Relaxed structures from a DFT study of HCl adsorbed on amorphous Al2O3 with 7.2 F per nm²

They can include metastable forms and reference structures, such as a clean host or a free molecule. Learned potentials proposed many of the starting structures, and made any amorphous part.

A slab (Al36ClF8H7O53), relaxed in r2SCAN+rVV10 with the first 52 atoms held:
105
Lattice="10.3634 0 0 -0.0736 10.699 0 0 0 28" pbc="T T F"
H 0.559 4.656 5
H 9.607 0.713 5.199
H 5.632 10.403 5.731
O 0.467 5.129 5.829
O 9.748 10.666 5.761
H 9.216 6.821 6.071
O 5.081 10.394 6.52
H 5.85 3.325 6.611
H 1.074 0.032 6.696
O 8.667 6.339 6.703
O 9.895 2.857 6.856
O 7.309 9.059 6.923
O 7.394 1.112 7.008
O 5.21 2.731 7.013
O 2.407 3.369 7.13
Al 9.449 4.684 7.081
Al 1.776 5.05 7.104
O 2.843 6.349 7.106
Al 8.641 10.293 7.097
O 1.708 0.529 7.281
Al 1.059 2.227 7.485
Al 5.694 1.061 7.626
O 7.882 4.029 7.639
O 9.609 8.793 7.656
Al 8.473 2.212 7.85
Al 5.698 9.097 7.78
Al 8.071 7.673 7.858
O 3.776 9.044 8.201
Al 3.864 3.176 8.336
O 0.419 4.942 8.326
O 9.387 0.712 8.424
Al 3.141 7.388 8.432
O 4.031 1.361 8.509
O 6.329 7.542 8.528
Al 2.936 10.63 8.5
O 5.972 10.427 8.972
Al 6.879 4.149 9.114
O 0.801 2.328 9.245
O 5.134 4.168 9.174
Al 10.305 8.272 9.16
O 1.593 7.613 9.329
O 9.011 7.104 9.36
O 7.605 2.534 9.503
O 2.728 4.054 9.619
Al 0.226 0.58 9.739
O 4.096 6.629 9.674
Al 0.954 4.024 9.782
O 1.936 10.629 9.955
O 7.274 5.504 10.122
Al 5.875 6.843 10.183
O 9.971 9.604 10.252
Al 4.009 4.947 10.604
Al 8.874 5.951 10.701
Al 5.902 10.088 10.685
O 10.063 4.617 10.87
Al 8.138 1.835 11.034
Al 1.981 7.244 11.042
O 9.811 1.251 11.24
O 6.351 8.364 11.21
O 7.031 0.549 11.48
O 2.478 5.635 11.517
O 5.215 5.712 11.645
O 0.3 7.446 11.656
Al 2.604 10.424 11.695
O 4.471 10.538 11.669
Al 10.077 9.145 11.906
O 2.761 8.532 11.98
O 8.059 3.232 12.093
O 5.257 2.451 12.324
O 2.321 1.419 12.351
O 8.62 5.926 12.512
O 0.892 10.191 12.602
Al 9.564 4.29 12.676
Al 0.462 1.213 12.768
F 0.439 3.01 12.846
Al 5.744 0.683 12.946
Al 7.056 8.425 12.945
O 8.844 8.54 12.974
Al 3.642 2.325 13.064
Al 6.676 3.14 13.204
Al 2.274 5.229 13.257
Al 5.137 5.906 13.389
Al 9.973 6.955 13.354
O 3.29 3.91 13.519
O 0.567 5.435 13.456
Al 2.768 8.134 13.724
O 6.621 9.955 13.655
O 6.488 7.021 13.839
O 3.476 6.52 13.852
O 6.197 4.613 13.99
F 4.294 1.032 14.081
O 9.516 1.199 14.101
O 6.863 1.662 14.115
F 1.065 7.876 14.154
O 8.777 4.101 14.332
Al 7.683 5.61 14.349
Al 7.933 0.321 14.508
F 3.435 9.326 14.621
F 9.004 6.735 14.858
Al 9.517 2.708 15.155
F 0.752 2.934 15.543
F 8.159 10.3 15.958
F 8.477 2.602 16.497
H 7.773 3.957 16.7
Cl 7.295 5.226 16.768

A slab (Al36ClF8H7O53), relaxed in r2SCAN+rVV10 with the first 52 atoms held:
105
Lattice="10.3634 0 0 -0.0736 10.699 0 0 0 28" pbc="T T F"
H 0.559 4.656 5
H 9.607 0.713 5.199
H 5.632 10.403 5.731
O 0.467 5.129 5.829
O 9.748 10.666 5.761
H 9.216 6.821 6.071
O 5.081 10.394 6.52
H 5.85 3.325 6.611
H 1.074 0.032 6.696
O 8.667 6.339 6.703
O 9.895 2.857 6.856
O 7.309 9.059 6.923
O 7.394 1.112 7.008
O 5.21 2.731 7.013
O 2.407 3.369 7.13
Al 9.449 4.684 7.081
Al 1.776 5.05 7.104
O 2.843 6.349 7.106
Al 8.641 10.293 7.097
O 1.708 0.529 7.281
Al 1.059 2.227 7.485
Al 5.694 1.061 7.626
O 7.882 4.029 7.639
O 9.609 8.793 7.656
Al 8.473 2.212 7.85
Al 5.698 9.097 7.78
Al 8.071 7.673 7.858
O 3.776 9.044 8.201
Al 3.864 3.176 8.336
O 0.419 4.942 8.326
O 9.387 0.712 8.424
Al 3.141 7.388 8.432
O 4.031 1.361 8.509
O 6.329 7.542 8.528
Al 2.936 10.63 8.5
O 5.972 10.427 8.972
Al 6.879 4.149 9.114
O 0.801 2.328 9.245
O 5.134 4.168 9.174
Al 10.305 8.272 9.16
O 1.593 7.613 9.329
O 9.011 7.104 9.36
O 7.605 2.534 9.503
O 2.728 4.054 9.619
Al 0.226 0.58 9.739
O 4.096 6.629 9.674
Al 0.954 4.024 9.782
O 1.936 10.629 9.955
O 7.274 5.504 10.122
Al 5.875 6.843 10.183
O 9.971 9.604 10.252
Al 4.009 4.947 10.604
Al 8.879 5.941 10.704
Al 5.889 10.096 10.681
O 10.067 4.604 10.89
Al 8.131 1.842 11.046
Al 1.989 7.237 11.041
O 9.811 1.267 11.228
O 6.341 8.381 11.204
O 7.013 0.562 11.47
O 2.482 5.627 11.53
O 5.215 5.711 11.644
O 0.305 7.43 11.651
Al 2.601 10.428 11.687
O 4.458 10.552 11.659
Al 10.075 9.137 11.902
O 2.768 8.526 11.979
O 8.051 3.24 12.115
O 2.299 1.426 12.331
O 5.224 2.493 12.309
O 8.613 5.896 12.53
O 0.901 10.177 12.588
Al 9.558 4.269 12.713
Al 0.448 1.195 12.755
Al 5.747 0.693 12.941
F 0.425 2.998 12.934
Al 7.053 8.493 12.945
O 8.839 8.506 12.939
Al 3.617 2.327 13.054
Al 6.639 3.162 13.208
Al 2.264 5.222 13.27
Al 9.976 6.959 13.347
Al 5.133 5.947 13.38
O 0.552 5.427 13.472
O 3.227 3.879 13.583
Al 2.763 8.139 13.722
O 6.595 9.994 13.679
O 6.488 7.056 13.785
O 3.469 6.521 13.855
O 9.515 1.16 14.044
O 6.178 4.648 14.011
F 4.271 1.03 14.06
O 6.823 1.675 14.085
F 1.06 7.872 14.151
Al 7.676 5.649 14.254
O 8.712 4.088 14.402
Al 7.915 0.387 14.676
F 3.423 9.31 14.65
F 9.004 6.729 14.851
Al 9.405 2.618 15.145
F 8.22 9.841 15.733
F 0.505 2.947 15.836
F 8.295 1.754 16.134
Cl 6.968 6.045 16.739
H 7.41 7.26 16.701

A slab (Al36ClF8H7O53), relaxed in r2SCAN+rVV10 with the first 52 atoms held:
105
Lattice="10.3634 0 0 -0.0736 10.699 0 0 0 28" pbc="T T F"
H 0.559 4.656 5
H 9.607 0.713 5.199
H 5.632 10.403 5.731
O 0.467 5.129 5.829
O 9.748 10.666 5.761
H 9.216 6.821 6.071
O 5.081 10.394 6.52
H 5.85 3.325 6.611
H 1.074 0.032 6.696
O 8.667 6.339 6.703
O 9.895 2.857 6.856
O 7.309 9.059 6.923
O 7.394 1.112 7.008
O 5.21 2.731 7.013
O 2.407 3.369 7.13
Al 9.449 4.684 7.081
Al 1.776 5.05 7.104
O 2.843 6.349 7.106
Al 8.641 10.293 7.097
O 1.708 0.529 7.281
Al 1.059 2.227 7.485
Al 5.694 1.061 7.626
O 7.882 4.029 7.639
O 9.609 8.793 7.656
Al 8.473 2.212 7.85
Al 5.698 9.097 7.78
Al 8.071 7.673 7.858
O 3.776 9.044 8.201
Al 3.864 3.176 8.336
O 0.419 4.942 8.326
O 9.387 0.712 8.424
Al 3.141 7.388 8.432
O 4.031 1.361 8.509
O 6.329 7.542 8.528
Al 2.936 10.63 8.5
O 5.972 10.427 8.972
Al 6.879 4.149 9.114
O 0.801 2.328 9.245
O 5.134 4.168 9.174
Al 10.305 8.272 9.16
O 1.593 7.613 9.329
O 9.011 7.104 9.36
O 7.605 2.534 9.503
O 2.728 4.054 9.619
Al 0.226 0.58 9.739
O 4.096 6.629 9.674
Al 0.954 4.024 9.782
O 1.936 10.629 9.955
O 7.274 5.504 10.122
Al 5.875 6.843 10.183
O 9.971 9.604 10.252
Al 4.009 4.947 10.604
Al 8.885 5.94 10.69
Al 5.891 10.091 10.681
O 10.064 4.596 10.882
Al 8.13 1.837 11.042
Al 1.982 7.228 11.045
O 9.813 1.274 11.226
O 6.341 8.377 11.209
O 7.02 0.551 11.47
O 2.482 5.628 11.551
O 5.225 5.701 11.64
O 0.292 7.422 11.651
Al 2.599 10.424 11.685
O 4.459 10.551 11.658
Al 10.069 9.128 11.902
O 2.754 8.534 11.968
O 8.053 3.24 12.108
O 2.301 1.422 12.332
O 5.235 2.487 12.29
O 8.612 5.891 12.507
O 0.89 10.175 12.587
Al 0.449 1.192 12.75
Al 9.579 4.259 12.691
Al 5.744 0.689 12.936
F 0.443 2.994 12.946
O 8.833 8.493 12.946
Al 3.625 2.336 13.03
Al 7.046 8.488 12.958
Al 6.638 3.153 13.199
Al 2.267 5.25 13.331
Al 5.118 5.935 13.376
Al 9.969 6.961 13.37
O 3.262 3.902 13.538
O 0.533 5.422 13.45
Al 2.755 8.163 13.715
O 6.579 9.988 13.684
O 3.49 6.564 13.831
O 6.485 7.037 13.781
O 9.512 1.169 14.034
O 6.186 4.644 14.016
F 4.278 1.055 14.056
O 6.834 1.669 14.071
Al 7.685 5.641 14.12
F 1.051 7.868 14.145
O 8.71 4.084 14.379
F 3.378 9.371 14.618
Al 7.911 0.364 14.664
F 8.936 6.677 14.86
Al 9.34 2.604 15.125
F 8.312 9.827 15.669
F 0.426 2.93 15.897
F 8.264 1.734 16.131
H 1.298 4.271 16.216
Cl 2.038 5.351 16.311
